Relaxed surfaces of AlPt5GaNi (P4/mmm)

Miller indices refer to the conventional cell with roughly a = 3.9 Å, c = 7.5 Å. A slab's termination, or an adsorbate's site, needn't be the most stable one. Unless it was free, the lattice is the bulk crystal's, which may come from another functional.

A (112) slab (10 Al, 10 Ga, 10 Ni and 50 Pt atoms), relaxed in r2SCAN with the first 16 atoms held:
80
Lattice="5.507 0 0 0 18.6373 0 0 0 23.2103" pbc="T T F"
Pt 1.377 0.408 11.552
Pt 4.13 0.408 11.552
Al 0 2.81 11.605
Pt 2.754 2.81 11.605
Ni 0 7.469 11.605
Ga 2.754 7.469 11.605
Pt 1.377 9.727 11.552
Pt 4.13 9.727 11.552
Al 0 12.128 11.605
Pt 2.754 12.128 11.605
Ni 0 16.788 11.605
Ga 2.754 16.788 11.605
Pt 1.377 5.211 11.658
Pt 4.13 5.211 11.658
Pt 1.377 14.53 11.658
Pt 4.13 14.53 11.658
Ga 2.754 1.43 7.097
Ga 2.754 10.749 7.097
Ni 0 1.44 7.221
Pt 1.391 3.717 7.175
Pt 4.116 3.717 7.175
Pt 2.754 6.083 7.151
Ni 0 10.759 7.221
Pt 1.391 13.035 7.175
Pt 4.116 13.035 7.175
Pt 2.754 15.402 7.151
Al 0 6.061 7.273
Pt 1.374 8.515 7.268
Pt 4.133 8.515 7.268
Al 0 15.38 7.273
Pt 1.374 17.834 7.268
Pt 4.133 17.834 7.268
Pt 1.381 2.015 9.343
Pt 4.126 2.015 9.343
Al 2.754 4.443 9.33
Pt 1.381 11.333 9.343
Pt 4.126 11.333 9.343
Al 2.754 13.762 9.33
Pt 0 4.408 9.426
Ga 0 9.086 9.387
Ni 2.754 9.087 9.407
Pt 0 13.726 9.426
Ga 0 18.405 9.387
Ni 2.754 18.406 9.407
Pt 1.38 6.819 9.456
Pt 4.127 6.819 9.456
Pt 1.38 16.137 9.456
Pt 4.127 16.137 9.456
Pt 0 1.212 13.784
Ga 0 5.852 13.823
Ni 2.754 5.851 13.804
Pt 1.38 8.12 13.755
Pt 4.127 8.12 13.755
Pt 0 10.53 13.784
Ga 0 15.171 13.823
Ni 2.754 15.17 13.804
Pt 1.38 17.438 13.755
Pt 4.127 17.438 13.755
Al 2.754 1.177 13.88
Pt 1.381 3.605 13.867
Pt 4.126 3.605 13.867
Al 2.754 10.495 13.88
Pt 1.381 12.923 13.867
Pt 4.126 12.923 13.867
Pt 1.374 6.423 15.942
Pt 4.133 6.423 15.942
Al 0 8.877 15.937
Pt 1.374 15.741 15.942
Pt 4.133 15.741 15.942
Al 0 18.196 15.937
Pt 1.391 1.903 16.035
Pt 4.116 1.903 16.035
Ni 0 4.179 15.989
Pt 1.391 11.221 16.035
Pt 4.116 11.221 16.035
Ni 0 13.498 15.989
Ga 2.754 4.189 16.114
Pt 2.754 8.855 16.059
Ga 2.754 13.508 16.114
Pt 2.754 18.173 16.059

A (113) slab (12 Al, 12 Ga, 12 Ni and 60 Pt atoms, net moment 0.2 μB), relaxed in r2SCAN with the first 36 atoms held:
96
Lattice="5.507 0 0 0 22.338 0 0 0 25.3396" pbc="T T F"
Al 0 5.06 10.817
Pt 2.754 5.06 10.817
Pt 0 16.229 10.817
Al 2.754 16.229 10.817
Pt 1.377 7.403 11.346
Pt 4.13 7.403 11.346
Pt 1.377 18.572 11.346
Pt 4.13 18.572 11.346
Ni 0 9.626 11.743
Ga 2.754 9.626 11.743
Ga 0 20.795 11.743
Ni 2.754 20.795 11.743
Pt 1.377 0.68 12.141
Pt 4.13 0.68 12.141
Pt 1.377 11.849 12.141
Pt 4.13 11.849 12.141
Pt 0 3.023 12.67
Al 2.754 3.023 12.67
Al 0 14.192 12.67
Pt 2.754 14.192 12.67
Pt 1.377 5.366 13.199
Pt 4.13 5.366 13.199
Pt 1.377 16.535 13.199
Pt 4.13 16.535 13.199
Ga 0 7.589 13.596
Ni 2.754 7.589 13.596
Ni 0 18.758 13.596
Ga 2.754 18.758 13.596
Pt 1.377 9.813 13.994
Pt 4.13 9.813 13.994
Pt 1.377 20.982 13.994
Pt 4.13 20.982 13.994
Al 0 0.987 14.523
Pt 2.754 0.987 14.523
Pt 0 12.156 14.523
Al 2.754 12.156 14.523
Pt 0 20.19 7.302
Al 2.754 20.557 7.345
Pt 1.367 0.384 7.694
Pt 4.14 0.384 7.694
Pt 1.394 11.705 7.855
Pt 4.113 11.705 7.855
Ga 0 2.606 7.96
Ga 2.754 13.865 7.959
Ni 2.754 2.54 8.08
Ni 0 13.839 8.13
Pt 1.367 4.765 8.485
Pt 4.141 4.765 8.485
Pt 1.416 16.022 8.525
Pt 4.091 16.022 8.525
Pt 2.754 18.399 8.657
Al 0 18.205 8.873
Pt 0 7.046 8.959
Al 2.754 7.043 9.03
Pt 1.406 9.359 9.413
Pt 4.101 9.359 9.413
Pt 1.376 20.628 9.574
Pt 4.131 20.628 9.574
Ni 0 0.529 9.915
Ga 2.754 0.504 9.891
Ga 0 11.526 9.946
Ni 2.754 11.614 9.961
Pt 1.378 2.714 10.304
Pt 4.129 2.714 10.304
Pt 1.375 13.881 10.314
Pt 4.132 13.881 10.314
Pt 1.378 3.334 15.026
Pt 4.129 3.334 15.026
Pt 1.375 14.501 15.036
Pt 4.132 14.501 15.036
Ni 0 5.601 15.379
Ga 2.754 5.69 15.393
Ga 0 16.711 15.448
Ni 2.754 16.686 15.424
Pt 1.377 18.925 15.766
Pt 4.13 18.925 15.766
Pt 1.348 7.856 15.927
Pt 4.159 7.856 15.927
Al 0 10.172 16.31
Pt 2.754 10.169 16.381
Al 2.754 21.348 16.467
Pt 0 21.155 16.683
Pt 1.337 1.193 16.815
Pt 4.17 1.193 16.815
Pt 1.387 12.45 16.854
Pt 4.12 12.45 16.854
Ni 2.754 3.376 17.209
Ni 0 14.676 17.259
Ga 0 3.35 17.381
Ga 2.754 14.609 17.379
Pt 1.359 5.51 17.485
Pt 4.148 5.51 17.485
Pt 1.387 16.832 17.645
Pt 4.12 16.832 17.645
Al 0 18.996 17.994
Pt 2.754 19.363 18.038

A (111) slab (8 Al, 8 Ga, 8 Ni and 40 Pt atoms, net moment 0.2 μB), relaxed in r2SCAN:
64
Lattice="5.507 0 0 0 16.0115 0 0 0 24.5621" pbc="T T F"
Pt 0 6.072 7.232
Al 2.754 5.973 7.387
Pt 1.369 3.821 7.808
Pt 4.138 3.821 7.808
Pt 1.406 11.739 7.871
Pt 4.101 11.739 7.871
Ga 0 1.651 8.181
Ni 2.754 1.697 8.325
Ga 2.754 9.65 8.357
Ni 0 9.693 8.502
Pt 1.394 7.586 8.97
Pt 4.113 7.586 8.97
Pt 1.382 15.697 9.109
Pt 4.125 15.697 9.109
Pt 0 13.35 9.469
Al 2.754 13.412 9.485
Al 0 5.239 9.631
Pt 2.754 5.15 9.846
Pt 1.377 2.682 10.277
Pt 4.13 2.682 10.277
Pt 1.384 11.053 10.451
Pt 4.123 11.053 10.451
Ga 0 8.779 10.892
Ni 2.754 8.809 10.872
Ni 0 0.625 11.13
Ga 2.754 0.651 11.087
Pt 1.382 14.409 11.612
Pt 4.125 14.409 11.612
Pt 1.386 6.702 11.679
Pt 4.121 6.702 11.679
Pt 0 4.302 11.983
Al 2.754 4.179 12.252
Al 0 12.261 12.31
Pt 2.754 12.139 12.579
Pt 1.368 9.739 12.883
Pt 4.139 9.739 12.883
Pt 1.372 2.032 12.95
Pt 4.135 2.032 12.95
Ni 2.754 15.816 13.432
Ga 0 15.79 13.475
Ni 0 7.632 13.69
Ga 2.754 7.662 13.67
Pt 1.37 5.388 14.111
Pt 4.137 5.388 14.111
Pt 1.377 13.759 14.285
Pt 4.13 13.759 14.285
Pt 0 11.291 14.716
Al 2.754 11.202 14.931
Al 0 3.029 15.077
Pt 2.754 3.091 15.093
Pt 1.372 0.744 15.453
Pt 4.135 0.744 15.453
Pt 1.359 8.855 15.593
Pt 4.148 8.855 15.593
Ni 2.754 6.748 16.06
Ga 0 6.791 16.205
Ni 0 14.744 16.237
Ga 2.754 14.79 16.381
Pt 1.347 4.702 16.691
Pt 4.16 4.702 16.691
Pt 1.385 12.62 16.754
Pt 4.122 12.62 16.754
Al 0 10.467 17.175
Pt 2.754 10.368 17.33

A (110) slab (8 Al, 8 Ga, 8 Ni and 40 Pt atoms), relaxed in r2SCAN with the first 24 atoms held:
64
Lattice="5.507 0 0 0 15.0347 0 0 0 27.9876" pbc="T T F"
Al 0 0 12.617
Pt 2.754 0 12.617
Ga 0 3.759 12.617
Ni 2.754 3.759 12.617
Al 0 7.517 12.617
Pt 2.754 7.517 12.617
Ga 0 11.276 12.617
Ni 2.754 11.276 12.617
Pt 1.377 1.968 13.994
Pt 4.13 1.968 13.994
Pt 1.377 5.549 13.994
Pt 4.13 5.549 13.994
Pt 1.377 9.486 13.994
Pt 4.13 9.486 13.994
Pt 1.377 13.066 13.994
Pt 4.13 13.066 13.994
Pt 0 0 15.371
Al 2.754 0 15.371
Ni 0 3.759 15.371
Ga 2.754 3.759 15.371
Pt 0 7.517 15.371
Al 2.754 7.517 15.371
Ni 0 11.276 15.371
Ga 2.754 11.276 15.371
Pt 2.754 0 7.317
Al 0 0 7.453
Pt 1.383 1.978 8.581
Pt 4.124 1.978 8.581
Pt 1.383 13.057 8.581
Pt 4.124 13.057 8.581
Ga 2.754 3.858 9.793
Ga 2.754 11.176 9.793
Al 2.754 0 9.873
Ni 0 3.768 9.902
Ni 0 11.267 9.902
Pt 0 0 9.981
Pt 1.372 5.508 11.237
Pt 4.135 5.508 11.237
Pt 1.372 9.527 11.237
Pt 4.136 9.527 11.237
Pt 1.383 1.998 11.276
Pt 4.124 1.998 11.276
Pt 1.383 13.036 11.276
Pt 4.124 13.036 11.276
Pt 1.371 5.519 16.712
Pt 4.137 5.519 16.712
Pt 1.37 9.516 16.712
Pt 4.137 9.516 16.712
Pt 1.382 2.01 16.751
Pt 4.125 2.01 16.751
Pt 1.382 13.025 16.751
Pt 4.125 13.025 16.751
Pt 2.754 7.518 18.006
Ni 2.754 3.75 18.085
Al 0 7.517 18.114
Ni 2.754 11.285 18.085
Ga 0 3.659 18.195
Ga 0 11.376 18.195
Pt 1.37 5.54 19.407
Pt 4.137 5.54 19.407
Pt 1.37 9.495 19.407
Pt 4.137 9.495 19.407
Al 2.754 7.517 20.535
Pt 0 7.517 20.671
